Relaxed structures: P-3m1 SrMg2As2(0001) on R-3c FeBO3(0001)

2 cells of SrMg2As2(0001) on 2 of FeBO3(0001), with [11-20] along [11-20]; the film is strained by +4.8% and +4.8% in the plane and −2.6% along its normal. The learned potential PET-MAD placed the film on the substrate, for up to three pairs of terminations. DFT then relaxed up to 6 Å on each side of the interface, with the rest of the substrate held and the rest of the film rigid, and the same atoms of each slab alone.

The interface (12 As, 16 B, 16 Fe, 12 Mg, 48 O and 6 Sr atoms), relaxed in r2SCAN+rVV10:
110
Lattice="-2.307 3.9958 0 -6.9208 -3.9958 0 0 0 53.76" pbc="T T F"
O -1.471 -0.332 7.049
O -6.408 -2.88 7.069
O -8.521 -1.221 7.122
B -2.377 3.881 7.055
Fe -7.072 -1.555 8.145
Fe -2.186 -1.196 8.425
O -5.548 1.364 9.047
B -4.644 -2.636 9.17
O -5.324 -1.423 9.173
O -3.098 0.2 9.33
O -7.568 0.161 9.389
B -2.323 1.338 9.452
O -0.964 1.27 9.483
O -2.969 2.539 9.526
Fe -4.679 -0.027 10.476
Fe -9.154 0.024 10.582
O -3.705 -1.357 11.621
O -6.21 -2.509 11.706
O -8.282 -1.318 11.741
B -6.909 -1.323 11.717
B -2.321 -1.339 11.7
O -6.221 -0.128 11.676
O -1.63 -0.144 11.72
O -3.958 1.449 11.691
Fe -4.614 -2.664 12.863
Fe -2.307 1.332 12.863
O -5.303 -1.194 14.061
O -7.849 0 14.061
B -4.614 0 14.061
O -3.235 0 14.061
B 0 0 14.061
O -5.303 1.194 14.061
O -0.689 1.194 14.061
O -2.996 2.802 14.061
Fe -6.921 -1.332 15.259
Fe -2.307 -1.332 15.259
O -5.993 -2.664 16.457
B -4.614 -2.664 16.457
O -3.925 -1.47 16.457
O -6.231 0.138 16.457
O -1.617 0.138 16.457
O -3.686 1.332 16.457
B -2.307 1.332 16.457
O -1.617 2.526 16.457
Fe -4.614 0 17.655
Fe 0 0 17.655
O -7.61 -2.526 18.854
B -6.921 -1.332 18.854
O -5.542 -1.332 18.854
B -2.307 -1.332 18.854
O -7.61 -0.138 18.854
O -2.996 -0.138 18.854
O -5.303 1.47 18.854
O -3.235 2.664 18.854
Fe -4.614 -2.664 20.052
Fe -2.307 1.332 20.052
O -6.248 -2.806 21.211
O -1.39 -0.006 21.246
B -0.018 -0.004 21.221
O -1.627 2.808 21.228
O -3.931 -1.198 21.285
O -5.977 0.018 21.253
B -4.601 0.005 21.27
O -3.904 1.186 21.299
Fe -6.909 -1.345 22.374
Fe -2.327 -1.318 22.481
O -7.58 0.162 23.514
B -4.593 -2.634 23.642
O -0.965 1.341 23.577
O -5.317 -1.474 23.668
B -2.336 1.333 23.696
O -3.04 2.518 23.666
O -5.54 1.391 23.781
O -2.986 0.137 23.852
Fe -9.138 0.02 24.621
Fe -4.665 -0.019 24.906
O -6.477 -2.554 25.942
B -7.108 -1.338 25.866
O -6.423 -0.162 25.896
O -1.568 2.64 25.894
Mg -4.869 -2.8 27.122
As -3.898 -0.251 27.473
Mg -1.862 1.448 27.485
As -8.975 -0.049 28.734
Sr -4.408 2.551 29.974
Sr -6.709 -1.412 30.235
As -2.128 1.223 31.972
As -6.678 1.264 31.966
Mg -9.021 -0.09 32.741
Mg -4.407 -0.09 32.741
Mg -6.712 1.24 34.632
Mg -2.098 1.24 34.632
As -9.019 -0.09 35.411
As -4.405 -0.09 35.411
Sr -6.711 -1.424 37.284
Sr -4.404 2.572 37.284
As -6.712 1.242 39.156
As -2.098 1.242 39.156
Mg -9.021 -0.09 39.934
Mg -4.407 -0.09 39.934
Mg -6.712 1.24 41.825
Mg -2.098 1.24 41.825
As -9.019 -0.09 42.604
As -4.405 -0.09 42.604
Sr -6.714 -1.425 44.447
Sr -4.407 2.571 44.447
As -6.708 1.243 46.402
As -2.094 1.243 46.402
Mg -9.016 -0.089 46.9
Mg -4.402 -0.089 46.9

The strained slab of P-3m1 SrMg2As2(0001) alone (12 As, 12 Mg and 6 Sr atoms), relaxed in r2SCAN+rVV10:
30
Lattice="-2.307 3.9958 0 -6.9208 -3.9958 0 0 0 33.6" pbc="T T F"
Mg -6.725 1.288 7.181
Mg -2.113 1.288 7.183
As -9.034 -0.044 7.689
As -4.419 -0.045 7.689
Sr -6.724 -1.378 9.635
Sr -4.418 2.618 9.638
As -6.723 1.29 11.479
As -2.109 1.29 11.479
Mg -9.028 -0.041 12.26
Mg -4.414 -0.041 12.26
Mg -6.719 1.289 14.151
Mg -2.105 1.289 14.151
As -9.027 -0.041 14.93
As -4.413 -0.041 14.93
Sr -6.719 -1.375 16.803
Sr -4.412 2.621 16.803
As -6.72 1.291 18.675
As -2.106 1.291 18.675
Mg -9.028 -0.041 19.453
Mg -4.414 -0.041 19.453
Mg -6.719 1.289 21.343
Mg -2.105 1.289 21.343
As -9.027 -0.041 22.123
As -4.413 -0.041 22.123
Sr -6.721 -1.376 23.966
Sr -4.415 2.62 23.966
As -6.715 1.292 25.921
As -2.101 1.292 25.921
Mg -9.023 -0.04 26.419
Mg -4.41 -0.04 26.419
